Relaxed structures: amorphous SiO2/HfO2 with an oxide layer of 75% Nd and 25% Ti

Each slab has the added oxide between SiO2 below and HfO2 above. Learned potentials melted, quenched and relaxed it. DFT then relaxed only its middle, for up to 12 steps.

A slab (Hf24Nd6O109Si24Ti2), relaxed in r2SCAN:
165
Lattice="10.5 0 0 0 10.5 0 0 0 29" pbc="T T F"
O 2.688 8.373 5.053
O 5.634 8.903 5.093
O 8.114 7.74 5.15
O 8.917 5.226 5.385
O 0.233 7.231 5.375
O 9.83 2.774 5.598
O 2.514 5.866 5.723
O 7.098 3.295 5.802
Si 9.237 6.753 5.813
Si 4.132 8.754 5.755
O 1.936 1.716 5.873
Si 1.753 7.309 5.901
Si 7.04 8.724 5.897
O 4.945 4.82 6.044
O 4.581 2.198 6.063
Si 8.638 3.799 6.099
O 7.721 10.191 6.116
Si 0.407 1.832 6.425
O 3.812 10.216 6.363
O 10.269 0.332 6.469
Si 5.612 3.394 6.467
Si 3.354 1.25 6.574
Si 3.883 5.871 6.618
O 4.424 7.41 6.643
Si 8.854 0.055 7.229
O 9.16 6.843 7.436
O 6.888 8.104 7.419
O 1.863 7.658 7.52
O 8.757 3.938 7.726
O 0.353 2.418 7.963
O 3.043 1.366 8.143
O 8.46 1.379 8.079
O 5.71 3.415 8.071
O 3.432 5.638 8.173
Si 8.254 7.881 8.29
O 9.001 9.326 8.273
Si 9.342 2.672 8.557
Si 2.546 6.866 8.798
O 3.439 7.997 9.537
Si 3.377 1.287 9.682
Si 5.385 3.592 9.683
O 8.101 7.279 9.743
O 9.216 2.811 10.14
O 1.947 6.013 10.069
O 4.08 10.403 10.133
O 4.609 2.227 10.159
O 4.33 4.675 10.265
O 1.991 1.443 10.49
O 6.775 3.693 10.478
Si 3.435 9.045 10.744
Si 3.078 5.322 11.075
Si 8.022 2.958 11.264
Si 7.719 7.5 11.306
O 1.94 9.43 11.254
O 6.214 6.895 11.418
Si 1.634 0.471 11.764
O 7.828 9.009 11.761
O 7.499 1.602 11.937
O 3.686 6.469 12.017
O 4.478 8.822 11.972
O 2.32 4.32 12.099
O 8.73 6.594 12.216
O 8.687 3.946 12.371
Si 5.009 7.312 12.416
O 0.205 0.677 12.461
Nd 5.163 0.998 12.537
O 2.64 0.875 12.966
Si 9.146 5.318 13.086
Nd 8.651 10.336 13.336
O 0.261 5.336 13.384
O 4.816 2.772 13.648
Si 1.722 4.634 13.583
O 5.455 7.227 13.917
O 6.523 0.035 14.163
Hf 1.103 1.243 14.432
O 1.412 3.281 14.419
O 8.523 5.319 14.59
O 2.718 5.478 14.56
O 4.111 10.034 14.921
O 9.714 1.655 15.011
O 0.851 9.833 15.042
O 8.707 8.647 15.09
Nd 6.981 6.873 15.438
Si 5.604 10.309 15.472
Nd 4.334 3.192 15.661
Nd 9.819 3.771 15.855
O 2.246 1.274 16.137
Ti 2.472 6.53 16.142
Hf 2.608 9.517 16.138
O 3.719 7.776 16.162
O 5.536 1.254 16.25
O 6.076 4.545 16.41
O 1.25 7.839 16.397
Hf 9.98 8.882 16.545
O 6.286 9.216 16.49
O 1.012 5.146 16.661
O 9.343 7.302 17.65
Nd 7.242 1.311 17.75
O 8.432 3.401 17.806
O 6.856 6.655 17.79
O 0.583 10.271 17.795
O 2.984 5.957 17.89
O 8.615 9.889 17.946
O 3.23 10.194 17.939
O 0.49 2.966 17.951
O 3.014 3.177 18.015
Hf 1.84 1.333 18.233
Ti 1.608 4.575 18.26
Hf 6.77 4.701 18.284
Hf 6.949 8.572 18.401
O 5.857 2.832 18.729
O 6.054 10.364 19.077
O 5.18 8.053 19.225
O 0.219 5.047 19.425
Hf 9.574 3.146 19.563
O 5.251 5.111 19.572
Hf 3.865 6.614 19.604
Hf 9.609 6.828 19.578
Hf 4.216 9.879 19.622
Hf 9.861 10.199 19.616
Hf 4.205 3.271 19.655
O 0.478 1.38 19.847
O 8.403 1.437 19.928
O 0.188 8.397 19.875
O 3.233 1.35 19.955
O 8.197 4.828 19.987
O 2.77 4.785 20.098
O 2.902 8.34 20.141
O 8.071 8.253 20.065
O 4.092 3.111 21.72
O 9.344 3.103 21.722
O 4.099 6.603 21.72
O 9.347 6.605 21.719
O 4.097 10.101 21.722
O 9.346 10.102 21.721
O 1.567 3.104 21.917
O 6.818 3.104 21.916
O 1.573 6.606 21.911
O 6.822 6.605 21.919
O 1.571 10.104 21.917
O 6.821 10.103 21.913
Hf 2.683 1.355 22.206
Hf 7.935 1.354 22.206
Hf 2.686 4.855 22.204
Hf 7.934 4.854 22.205
Hf 2.69 8.355 22.206
Hf 7.939 8.354 22.207
Hf 0.098 3.103 23.306
Hf 5.347 3.104 23.303
Hf 0.104 6.604 23.301
Hf 5.352 6.604 23.305
Hf 0.102 10.102 23.305
Hf 5.354 10.102 23.304
O 1.247 1.353 23.733
O 4.058 1.36 23.675
O 6.497 1.352 23.729
O 9.306 1.355 23.679
O 1.248 4.854 23.727
O 4.055 4.857 23.68
O 6.496 4.853 23.73
O 9.307 4.857 23.676
O 1.254 8.352 23.728
O 4.063 8.353 23.68
O 6.504 8.355 23.731
O 9.313 8.355 23.679

A slab (Hf24Nd6O109Si24Ti2), relaxed in r2SCAN:
165
Lattice="10.5 0 0 0 10.5 0 0 0 30" pbc="T T F"
O 8.064 9.692 5.46
O 6.904 7.275 5.701
O 8.141 2.042 5.901
O 1.685 6.778 5.971
O 9.667 7.594 5.976
O 1.143 9.414 5.965
O 4.306 6.373 6.097
Si 8.178 8.204 6.165
O 1.596 1.596 6.279
O 2.412 4.269 6.339
Si 8.206 0.493 6.455
Si 0.683 7.931 6.499
Si 2.838 5.842 6.625
O 10.346 3.455 6.654
Si 0.858 0.258 6.847
Si 5.647 7.048 6.753
Si 1.409 3.101 6.912
O 9.749 0.4 6.969
Si 8.802 3.103 6.978
O 8.108 4.556 7.153
O 6.993 0.261 7.55
O 5.395 8.51 7.483
O 7.948 8.412 7.786
O 6.148 6.028 7.902
O 0.767 7.976 8.129
O 2.857 6.079 8.219
Si 6.639 9.309 8.218
O 8.52 2.298 8.374
O 1.36 10.481 8.37
O 1.627 2.932 8.499
Si 7.375 5.182 8.47
Si 0.899 9.18 9.22
O 6.852 3.969 9.404
Si 7.705 2.657 9.708
O 8.35 5.791 9.655
Si 2.48 6.601 9.768
O 6.501 9.447 9.829
O 9.971 9.379 9.92
Si 1.755 3.59 10.018
O 6.796 1.462 10.139
O 1.61 5.24 10.105
O 1.86 8.152 10.088
O 3.168 3.186 10.766
O 3.705 6.787 10.844
O 0.652 2.841 10.886
O 8.606 3.274 10.944
Si 6.8 0.086 10.973
Si 8.463 4.939 11.075
Si 9.562 9.376 11.473
O 8.363 10.456 11.572
O 9.818 5.443 11.755
O 5.022 4.321 12.12
O 9.153 7.97 12.147
O 5.853 0.329 12.201
O 7.351 5.16 12.233
Si 4.01 7.71 12.204
O 0.354 10.012 12.214
Si 3.567 3.669 12.264
O 3.017 9.037 12.276
O 5.557 7.959 12.447
Nd 10.278 2.023 12.629
O 2.363 4.626 12.786
Si 9.969 6.682 12.775
O 1.054 6.937 12.791
Si 6.281 4.264 13.126
Si 1.792 9.73 13.069
O 2.086 0.865 13.169
O 3.789 2.665 13.529
O 3.546 6.824 13.525
O 6.75 2.776 13.628
Si 2.163 6.021 13.574
Ti 6.195 0.759 14.027
O 9.301 6.405 14.216
Nd 6.867 7.415 14.198
Si 3.207 1.362 14.303
O 10.162 3.478 14.268
O 7.335 9.883 14.306
O 4.458 0.324 14.441
O 6.039 5.125 14.482
O 1.379 9.196 14.486
O 1.586 5.734 15.051
Ti 9.937 4.862 15.361
O 2.508 1.493 15.711
O 6.576 1.325 15.858
Nd 6.594 3.522 16.167
O 8.389 4.673 16.161
O 6.446 8.102 16.314
Nd 1.664 10.005 16.578
Nd 7.728 10.034 16.645
O 2.995 7.996 16.684
O 0.276 4.868 17.039
Hf 1.78 6.471 16.953
O 0.3 7.89 17.022
O 9.848 0.498 17.058
Nd 4.834 8.017 17.975
O 3.372 5.84 18.273
O 3.433 10.17 18.438
O 6.124 10.181 18.515
O 6.021 2.889 18.57
O 8.784 2.881 18.573
O 6.041 5.935 18.616
O 3.514 2.815 18.72
O 0.79 2.784 18.779
Hf 10.049 1.18 18.902
O 0.955 6.304 18.89
Hf 10.219 8.038 18.906
O 0.816 9.866 18.868
Hf 4.659 1.141 19.043
Hf 10.045 4.536 18.983
O 8.606 9.231 18.969
Hf 4.658 4.484 19.132
O 8.908 6.473 19.076
O 3.354 8.038 20.145
Hf 7.44 2.801 20.152
Hf 7.273 6.147 20.187
Hf 2.276 9.807 20.242
Hf 7.217 9.898 20.215
O 8.514 1.028 20.276
Hf 2.119 2.785 20.286
Hf 2.308 6.348 20.33
O 8.518 4.479 20.462
O 3.363 1.051 20.584
O 3.342 4.591 20.626
O 6.426 8.026 20.607
O 0.822 1.088 20.717
O 5.992 1.11 20.677
O 0.777 4.51 20.689
O 6.009 4.476 20.725
O 0.791 8.052 20.729
O 1.967 2.8 22.368
O 7.223 2.796 22.377
O 1.971 6.295 22.368
O 7.222 6.29 22.373
O 1.967 9.793 22.367
O 7.216 9.799 22.375
O 4.692 2.796 22.562
O 9.943 2.8 22.573
O 4.695 6.296 22.57
O 9.944 6.299 22.565
O 4.691 9.798 22.57
O 9.937 9.796 22.56
Hf 0.553 1.046 22.848
Hf 0.557 8.049 22.85
Hf 5.808 1.048 22.859
Hf 0.558 4.55 22.854
Hf 5.809 4.545 22.856
Hf 5.805 8.047 22.856
Hf 3.219 2.795 23.952
Hf 8.471 2.797 23.963
Hf 3.219 6.295 23.956
Hf 8.473 6.296 23.958
Hf 3.216 9.796 23.955
Hf 8.471 9.795 23.957
O 1.92 1.046 24.321
O 7.173 1.05 24.335
O 7.174 4.546 24.334
O 1.922 4.551 24.331
O 1.924 8.048 24.325
O 7.176 8.045 24.326
O 9.615 1.042 24.376
O 4.362 1.05 24.38
O 4.364 4.542 24.375
O 9.617 4.551 24.381
O 4.365 8.045 24.381
O 9.618 8.048 24.378

A slab (Hf24Nd6O109Si24Ti2), relaxed in r2SCAN:
165
Lattice="10.5 0 0 0 10.5 0 0 0 29" pbc="T T F"
O 3.106 8.949 5.002
O 0.48 10.253 5.031
O 5.95 8.423 5.154
O 4.925 0.256 5.483
O 8.492 9.428 5.59
O 8.967 1.576 5.732
Si 4.584 9.181 5.68
Si 1.683 9.349 5.725
O 7.892 6.78 5.828
Si 9.61 0.079 5.91
Si 7.364 8.308 5.998
O 0.907 7.991 6.119
O 6.48 2.259 6.246
O 8.209 4.13 6.422
O 10.202 5.732 6.541
Si 5.309 1.259 6.687
Si 8.014 2.541 6.654
Si 8.597 5.654 6.772
O 2.145 10.183 7.037
O 3.987 2.076 7.055
Si 0.682 6.831 7.197
O 4.511 8.769 7.274
O 10.131 0.107 7.467
O 2.105 6.207 7.569
O 7.072 8.589 7.581
O 5.833 0.377 7.95
Si 1.116 0.447 8.03
O 1.533 2.036 8.015
O 8.243 2.182 8.226
Si 5.747 9.278 8.22
Si 3.064 2.583 8.254
O 3.358 4.165 8.321
O 8.265 6.064 8.322
O 0.012 7.313 8.602
Si 2.675 5.5 8.888
Si 9.104 7.148 9.32
O 0.914 10.185 9.439
O 3.428 1.879 9.676
O 3.581 6.525 9.693
O 8.907 8.758 9.68
Si 8.507 2.287 9.82
O 5.621 8.911 9.814
O 1.553 4.936 9.944
O 9.246 0.892 10.207
O 9.314 3.664 10.234
Si 9.943 9.936 10.181
O 9.436 6.321 10.647
O 7.176 2.407 10.722
Si 3.304 7.013 11.213
O 2.35 8.288 11.221
Si 3.12 1.708 11.254
Si 9.337 4.869 11.344
Si 5.812 8.459 11.418
Si 1.733 4.544 11.506
O 2.185 0.47 11.655
O 10.496 9.533 11.664
O 2.446 3.125 11.773
O 4.8 7.17 11.762
O 7.253 7.922 11.784
O 4.503 1.509 12.004
Si 1.591 9.505 12.039
O 2.762 5.705 12.104
O 0.273 4.624 12.196
Si 7.297 2.298 12.363
O 5.09 9.531 12.42
O 8.244 5.126 12.48
O 6.938 0.717 12.708
O 8.794 2.302 12.937
Si 5.352 0.528 12.987
O 6.237 3.258 13.072
Ti 7.976 7.011 13.394
Nd 5.072 5.1 13.509
O 1.733 9.198 13.579
O 6.324 6.861 14.147
O 8.876 8.396 14.057
Nd 9.138 0.255 14.509
O 5.062 1.025 14.49
Nd 9.456 3.805 14.54
O 0.319 1.843 14.881
O 8.745 5.998 14.857
Ti 2.083 8.412 15.242
O 3.836 8.042 15.366
O 4.553 5.375 15.585
Si 6.049 1.97 15.677
O 0.812 7.221 15.68
O 7.076 3.344 15.755
O 7.207 0.816 15.857
Nd 2.346 1.597 15.965
Hf 9.306 7.46 16.122
Hf 5.515 7.141 16.155
O 1.711 9.886 16.188
O 4.649 2.452 16.375
O 7.339 8.029 16.432
O 9.644 9.484 16.394
O 9.709 4.009 16.738
O 1.911 3.124 17.634
Hf 7.714 4.354 17.598
O 6.131 5.8 17.737
Nd 4.112 4.346 17.788
O 9.097 6.188 17.827
O 4.945 8.074 17.861
Nd 7.618 9.918 17.877
O 9.55 0.957 18.005
Hf 0.487 9.956 18.016
O 2.372 0.602 18.135
O 2.088 5.678 18.1
O 5.448 0.293 18.227
Hf 0.417 4.47 18.315
O 6.368 3.154 18.469
O 1.973 8.557 18.605
Hf 3.815 9.578 18.713
O 9.734 8.678 18.853
O 8.908 3.726 19.072
Hf 5.625 1.717 19.626
O 3.953 2.922 19.598
Hf 5.713 7.002 19.602
O 7.266 8.274 19.562
Hf 2.237 1.937 19.654
Hf 9.387 1.904 19.727
Hf 2.337 6.892 19.668
Hf 8.949 7.062 19.695
O 0.638 3.147 19.872
O 7.54 0.89 20.027
O 4.032 5.708 19.996
O 0.391 6.003 20.039
O 0.531 0.517 20.079
O 3.887 0.474 20.218
O 7.383 5.781 20.153
O 4.027 8.236 20.15
O 2.212 1.691 21.784
O 5.713 1.691 21.787
O 9.213 1.692 21.787
O 2.214 6.943 21.793
O 5.713 6.939 21.79
O 9.216 6.943 21.79
O 2.216 4.415 21.982
O 5.715 4.412 21.984
O 9.216 4.415 21.987
O 2.216 9.664 21.985
O 5.716 9.662 21.982
O 9.215 9.664 21.984
Hf 0.464 0.278 22.268
Hf 3.967 0.276 22.267
Hf 7.467 0.278 22.27
Hf 0.466 5.53 22.274
Hf 3.966 5.529 22.272
Hf 7.466 5.527 22.272
Hf 2.216 2.94 23.369
Hf 5.715 2.94 23.373
Hf 9.215 2.94 23.373
Hf 2.214 8.193 23.377
Hf 5.715 8.191 23.374
Hf 9.215 8.192 23.374
O 0.465 1.645 23.74
O 3.965 1.645 23.738
O 7.466 1.644 23.744
O 0.464 6.897 23.748
O 3.967 6.895 23.746
O 7.466 6.896 23.743
O 0.468 4.086 23.797
O 3.965 4.086 23.797
O 7.464 4.086 23.799
O 0.464 9.339 23.797
O 3.966 9.337 23.798
O 7.463 9.337 23.798

A slab (Hf24Nd6O109Si24Ti2), relaxed in r2SCAN:
165
Lattice="10.5 0 0 0 10.5 0 0 0 29" pbc="T T F"
O 5.563 3.87 5.09
O 8.309 4.967 5.104
O 2.836 3.386 5.324
O 0.028 6.51 5.363
O 0.514 9.245 5.479
O 0.252 3.848 5.587
O 1.137 1.319 5.782
Si 7.028 4.199 5.792
Si 9.777 5.136 5.826
O 6.629 0.207 5.984
O 9.182 0.542 6.003
O 7.637 2.713 6
Si 4.324 3.213 5.966
O 4.456 1.588 6.095
Si 1.472 2.885 6.06
O 4.326 9.26 6.143
Si 0.607 7.782 6.194
Si 0.201 0.11 6.315
Si 5.103 0.162 6.536
Si 7.81 1.194 6.5
O 2.194 7.564 6.512
O 6.644 5.121 7.087
Si 3.623 8.075 7.082
O 4.559 6.758 7.296
O 4.365 4.037 7.389
O 9.522 5.233 7.413
O 10.154 7.907 7.517
O 1.792 2.909 7.652
Si 5.218 5.362 7.855
O 0.399 10.289 7.936
O 5.194 0.178 8.144
O 7.838 1.337 8.101
O 3.38 8.829 8.508
Si 10.381 8.952 8.749
Si 9.287 4.695 8.876
O 8.135 3.593 8.998
Si 1.631 3.444 9.149
Si 4.625 9.681 9.281
O 0.153 4.057 9.448
O 5.767 5.579 9.357
O 8.834 9.023 9.409
Si 7.965 2.09 9.51
O 2.663 4.64 9.575
O 8.623 5.908 9.678
O 6.093 9.108 9.702
O 0.856 8.425 9.902
O 1.884 2.192 10.158
O 9.293 1.555 10.287
Si 7.091 5.851 10.277
Si 7.521 8.761 10.375
O 6.797 2.103 10.641
O 3.977 10.29 10.616
O 7.115 7.304 10.94
Si 2.602 5.253 11.095
O 1.141 6.078 11.212
Si 0.93 7.728 11.37
O 7.061 4.801 11.474
O 3.807 6.155 11.531
Si 9.634 1.364 11.849
Si 1.939 2.353 11.774
O 7.871 9.502 11.785
O 2.326 3.919 12.059
O 9.968 7.8 12.13
Si 4.133 0.175 12.196
O 10.212 10.41 12.181
Si 6.691 2.018 12.293
O 0.349 2.385 12.299
O 2.079 8.314 12.268
O 2.899 1.261 12.444
O 5.546 0.919 12.463
O 8.29 1.704 12.746
Si 9.224 9.178 12.661
Ti 6.681 5.068 13.236
O 4.209 9.434 13.215
O 6.229 3.211 13.317
Nd 0.084 4.903 13.252
Hf 3.625 7.36 13.255
O 5.502 6.331 13.733
O 8.315 5.192 13.918
O 2.154 6.011 13.857
O 9.052 9.211 14.229
O 1.399 3.373 15.079
O 10.411 5.823 15.204
O 3.842 7.694 15.194
O 6.544 0.811 15.346
Ti 2.217 4.966 15.447
Nd 8.819 0.919 15.487
O 0.643 0.555 15.579
O 4.014 4.629 15.602
Nd 4.853 9.908 15.726
O 3.779 1.431 15.815
Nd 5.782 2.904 15.915
O 8.373 3.115 16.02
Nd 10.489 8.281 15.954
Hf 8.708 5.169 16.19
O 6.649 5.268 16.167
Hf 4.987 6.39 16.21
Hf 1.949 1.733 16.37
O 1.843 5.674 17.016
O 5.768 8.128 16.979
O 1.929 8.582 17.043
O 8.953 7.063 17.071
O 9.17 9.973 17.276
O 2.128 3.14 17.95
O 9.289 4.708 18.078
O 4.29 6.031 18.086
O 2.09 0.462 18.229
O 5.637 3.143 18.235
O 5.536 10.486 18.176
Hf 2.177 5.211 18.903
Hf 5.782 8.508 18.907
Hf 2.007 8.87 18.889
Hf 9.108 10.492 19.143
O 7.816 1.588 19.249
O 10.396 1.579 19.249
O 6.719 6.702 19.197
O 1.208 6.924 19.234
Hf 9.159 3.207 19.323
Hf 5.626 4.98 19.274
Nd 9.163 6.854 19.302
Hf 5.687 1.483 19.39
Hf 2.005 1.954 19.537
O 3.912 8.784 19.702
O 7.548 9.205 19.767
O 0.157 9.259 19.762
O 0.584 3.997 19.875
O 7.431 4.129 19.926
O 3.796 4.362 19.909
O 3.874 1.667 20.032
O 2.141 0.204 21.447
O 5.646 0.201 21.447
O 9.144 0.205 21.448
O 2.15 5.454 21.461
O 5.649 5.453 21.461
O 9.152 5.458 21.467
O 5.648 2.926 21.649
O 2.15 8.174 21.644
O 5.648 8.172 21.645
O 2.145 2.927 21.652
O 9.147 2.931 21.655
O 9.149 8.177 21.653
Hf 0.398 4.045 21.948
Hf 3.897 4.042 21.941
Hf 7.397 4.045 21.946
Hf 0.399 9.293 21.929
Hf 3.898 9.291 21.927
Hf 7.397 9.29 21.931
Hf 2.144 1.452 23.035
Hf 5.646 1.452 23.034
Hf 9.145 1.452 23.037
Hf 2.151 6.708 23.042
Hf 5.648 6.706 23.043
Hf 9.151 6.709 23.049
O 0.393 0.158 23.404
O 3.896 0.159 23.399
O 7.394 0.158 23.403
O 0.406 5.412 23.424
O 3.901 5.411 23.416
O 7.399 5.411 23.421
O 0.395 2.599 23.47
O 3.895 2.6 23.464
O 7.394 2.599 23.468
O 0.402 7.855 23.463
O 3.899 7.856 23.463
O 7.397 7.854 23.464

A slab (Hf24Nd6O109Si24Ti2), relaxed in r2SCAN:
165
Lattice="10.5 0 0 0 10.5 0 0 0 29" pbc="T T F"
O 8.124 0.929 5.112
O 9.106 3.44 5.313
O 7.974 6.078 5.256
O 7.489 8.835 5.33
O 5.513 0.102 5.426
O 0.269 1.223 5.385
Si 9.298 1.867 5.751
Si 7.098 10.354 5.774
O 2.879 0.58 5.925
O 4.642 2.486 6.017
Si 8.251 4.642 6.035
O 5.643 7.14 6.05
Si 7.268 7.373 6.01
O 6.774 4.021 6.235
O 1.047 9.253 6.189
Si 1.318 0.357 6.305
Si 4.408 0.924 6.309
O 4.247 4.987 6.272
O 2.831 7.26 6.369
Si 5.257 3.793 6.704
Si 4.265 6.544 6.692
Si 1.547 7.996 7.095
O 7.22 0.104 7.386
O 9.171 1.807 7.371
O 9.016 5.047 7.424
O 0.276 7.023 7.378
O 8.074 7.434 7.443
O 1.049 0.831 7.842
O 4.71 0.629 7.899
Si 9.333 6.546 7.998
O 5.75 8.758 8.203
O 5.366 3.629 8.316
O 4.401 6.579 8.314
Si 6.03 10.327 8.44
Si 10.263 1.562 8.523
O 2.059 8.61 8.503
O 2.837 3.448 8.876
Si 5.14 7.664 9.218
O 0.259 2.904 9.278
O 9.682 0.466 9.614
Si 4.32 3.66 9.554
O 9.5 6.603 9.573
O 6.35 0.238 9.95
Si 2.444 8.545 10.039
Si 1.635 3.258 10.092
O 6.431 7.22 10.113
O 4.025 8.262 10.222
O 4.408 5.073 10.391
O 1.536 7.325 10.595
O 2.106 9.959 10.651
O 4.621 2.567 10.755
Si 10.433 7.126 10.77
O 2.004 2.001 11.054
O 1.495 4.541 11.055
O 9.862 8.633 11.141
Si 9.664 10.27 11.077
Si 6.653 0.082 11.522
Si 6.452 7.544 11.687
O 8.23 0.029 11.77
Si 1.822 0.572 11.797
Si 4.533 5.284 11.988
O 10.294 6.068 11.965
O 6.031 9.148 12.022
O 0.218 0.416 12.096
Si 5.073 2.588 12.339
O 5.144 6.759 12.327
O 6.138 1.338 12.414
O 5.614 4.149 12.533
Si 1.306 5.253 12.631
O 7.66 7.274 12.652
O 3.175 5.052 12.822
O 2.698 0.245 13.067
O 0.666 3.984 13.53
O 4.168 2.478 13.675
O 1.375 6.468 13.73
Nd 9.808 7.565 13.834
Nd 6.048 8.185 14.45
O 0.645 1.434 14.82
O 7.924 9.122 14.956
Nd 3.326 0.894 15.079
Ti 0.393 3.211 15.125
Nd 4.052 4.48 15.109
O 5.784 5.986 15.107
O 5.23 10.222 15.131
O 0.23 9.066 15.32
O 8.826 6.376 15.49
Nd 7.209 0.726 15.674
O 2.109 3.342 15.883
O 5.963 3.372 15.927
O 9.133 3.449 15.859
Hf 7.369 5.168 15.961
Ti 0.216 0.143 16.108
O 9.136 0.16 16.861
Nd 8.975 8.23 17.183
O 6.936 6.907 17.386
O 3.878 1.856 17.544
O 0.427 1.938 17.574
O 3.921 4.404 17.644
O 6.948 9.688 17.627
O 1.193 10.011 17.566
O 7.385 1.906 17.723
O 3.877 7.102 17.692
O 0.591 7.267 17.705
O 0.411 4.426 17.849
O 7.465 4.419 17.83
O 3.918 9.603 17.783
Hf 5.608 3.046 18.012
Hf 2.141 3.133 18.033
Hf 9.216 3.121 18.057
Hf 2.237 8.274 18.192
Hf 5.526 8.312 18.198
Hf 7.471 0.421 19.227
Hf 0.338 5.878 19.242
O 9.03 6.868 19.203
Hf 0.381 0.484 19.261
Hf 3.879 0.505 19.251
Hf 3.891 5.698 19.275
Hf 7.376 5.806 19.332
O 5.624 1.567 19.431
O 2.145 1.631 19.453
O 9.196 1.674 19.477
O 2.186 6.854 19.635
O 5.626 6.889 19.637
O 9.194 9.657 19.582
O 2.252 4.333 19.692
O 5.618 4.323 19.662
O 9.133 4.377 19.73
O 2.144 9.572 19.781
O 5.643 9.574 19.782
O 0.406 0.239 21.383
O 3.905 0.246 21.38
O 7.405 0.246 21.382
O 0.409 5.489 21.387
O 3.906 5.497 21.385
O 7.405 5.498 21.387
O 0.408 2.963 21.578
O 3.906 2.971 21.581
O 7.409 2.972 21.575
O 0.406 8.213 21.568
O 3.907 8.22 21.582
O 7.405 8.22 21.581
Hf 2.156 4.084 21.87
Hf 5.658 4.088 21.866
Hf 9.16 4.086 21.869
Hf 2.155 9.333 21.861
Hf 5.656 9.336 21.867
Hf 9.157 9.335 21.863
Hf 0.406 1.495 22.968
Hf 3.905 1.498 22.966
Hf 7.406 1.502 22.964
Hf 3.905 6.748 22.971
Hf 0.406 6.75 22.967
Hf 7.406 6.752 22.972
O 2.155 0.203 23.334
O 5.653 0.208 23.337
O 9.155 0.205 23.335
O 2.159 5.456 23.341
O 5.654 5.457 23.339
O 9.156 5.457 23.34
O 2.154 2.645 23.398
O 5.659 2.648 23.39
O 9.156 2.647 23.395
O 2.151 7.898 23.393
O 5.656 7.899 23.399
O 9.16 7.9 23.391
